Relaxed structures: P21/c La2Si2O7(011) on F-43m ZnSe(110)

1 cell of La2Si2O7(011) on 4 of ZnSe(110), with [100] along [001]; the film is strained by +4.1% and +1.1% in the plane and −2.0% along its normal. The learned potential PET-MAD placed the film on the substrate, for up to three pairs of terminations. DFT then relaxed up to 6 Å on each side of the interface, with the rest of the substrate held and the rest of the film rigid, and the same atoms of each slab alone.

The strained slab of P21/c La2Si2O7(011) alone (24 La, 84 O and 24 Si atoms), relaxed in r2SCAN+rVV10:
132
Lattice="0 5.6447 0 -15.9657 0 0 0 0 33.6" pbc="T T F"
La -15.663 3.183 6.591
O -7.588 1.383 6.743
O -15.302 5.439 6.813
O -13.632 2.7 7.093
O -7.965 4.244 7.055
O -4.578 4.211 7.345
La -9.774 2.623 7.473
Si -7.785 0.069 7.688
O -1.069 1.61 7.736
O -4.293 1.361 7.848
O -1.401 4.447 7.845
Si -0.435 0.124 7.951
La -6.211 2.781 8.068
O -11.604 4.066 8.211
Si -4.716 5.518 8.283
Si -12.648 2.825 8.362
O -11.653 1.534 8.509
O -9.034 0.556 8.599
O -6.383 5.636 8.617
La -2.683 2.904 9.091
O -15.823 0.084 9.499
O -9.282 3.41 9.518
O -13.58 2.955 9.701
O -4.016 5.027 9.658
La -10.765 5.577 10.06
O -7.072 2.711 10.61
O -4.518 2.315 10.658
O -1.872 1.337 10.8
Si -0.764 0.128 10.851
Si -8.692 2.937 10.932
O -1.572 4.364 11.125
Si -13.145 2.912 11.261
O -9.34 1.585 11.55
Si -5.769 2.66 11.605
O -12.097 4.147 11.613
O -12.354 1.544 11.696
La -3.84 0.033 11.802
O -8.96 4.17 11.96
O -15.817 0.531 12.123
O -14.438 3.241 12.171
O -5.642 4.032 12.468
O -5.846 1.421 12.688
La -0.75 2.778 12.884
La -13.77 5.565 13.019
La -10.716 2.847 13.346
La -7.769 5.641 13.481
O -2.669 1.357 13.676
O -2.874 4.39 13.891
O -8.666 2.249 14.241
O -10.048 5.186 14.191
O -15.527 4.249 14.405
La -4.677 2.746 14.566
O -12.132 1.231 14.672
Si -2.754 0.114 14.778
O -15.185 1.204 14.799
O -12.381 4.265 14.775
Si -11.339 5.508 15.105
O -6.909 4.044 15.192
Si -15.821 5.483 15.435
Si -7.738 2.665 15.491
O -4.096 0.478 15.602
O -6.689 1.419 15.635
O -1.443 0.058 15.735
La -13.879 2.807 16.189
O -4.538 3.401 16.732
O -10.927 5.526 16.673
O -8.652 2.862 16.823
O -15.044 4.994 16.766
La -5.706 5.58 17.305
O -2.176 2.681 17.762
O -12.893 1.325 17.86
O -15.488 2.266 17.886
Si -11.841 0.08 18.004
Si -3.763 2.907 18.062
O -12.668 4.347 18.306
Si -8.243 2.881 18.392
O -4.401 1.541 18.695
Si -0.862 2.632 18.715
O -7.199 4.122 18.722
O -7.451 1.514 18.828
La -14.902 0.003 18.934
O -4.057 4.141 19.092
O -10.914 0.501 19.254
O -9.535 3.211 19.303
O -0.739 4.002 19.599
O -0.943 1.391 19.82
La -11.813 2.748 20.016
La -8.867 5.535 20.151
La -5.813 2.817 20.477
La -2.866 5.611 20.613
O -13.732 1.327 20.808
O -13.936 4.36 21.023
O -5.145 5.156 21.322
O -3.763 2.22 21.372
O -10.624 4.219 21.537
La -15.739 2.716 21.697
O -7.229 1.201 21.803
Si -13.816 0.084 21.91
O -10.282 1.175 21.931
O -7.478 4.235 21.906
Si -6.438 5.48 22.238
O -2.009 4.004 22.36
Si -10.937 5.464 22.544
Si -2.842 2.611 22.637
O -15.188 0.396 22.679
O -1.772 1.375 22.686
O -12.521 0.044 22.861
La -8.868 2.836 23.432
O -6.029 5.452 23.803
O -10.253 4.998 23.926
O -3.722 2.689 24.004
O -15.623 3.231 23.963
La -0.852 5.479 24.348
O -13.166 2.713 24.82
O -7.985 1.217 24.98
O -10.522 2.299 25.061
Si -6.979 5.582 25.132
Si -14.764 2.714 25.221
O -8.007 4.334 25.303
Si -3.113 2.666 25.543
O -2.178 4.012 25.63
O -15.109 1.182 25.702
O -2.458 1.19 25.756
Si -11.877 2.711 25.833
La -9.895 0.111 25.946
O -5.966 0.075 26.378
O -14.949 3.806 26.419
O -11.824 4.186 26.544
O -4.222 2.987 26.672
La -3.927 5.269 26.829
O -12.063 1.467 26.897
La -13.716 5.534 27.018
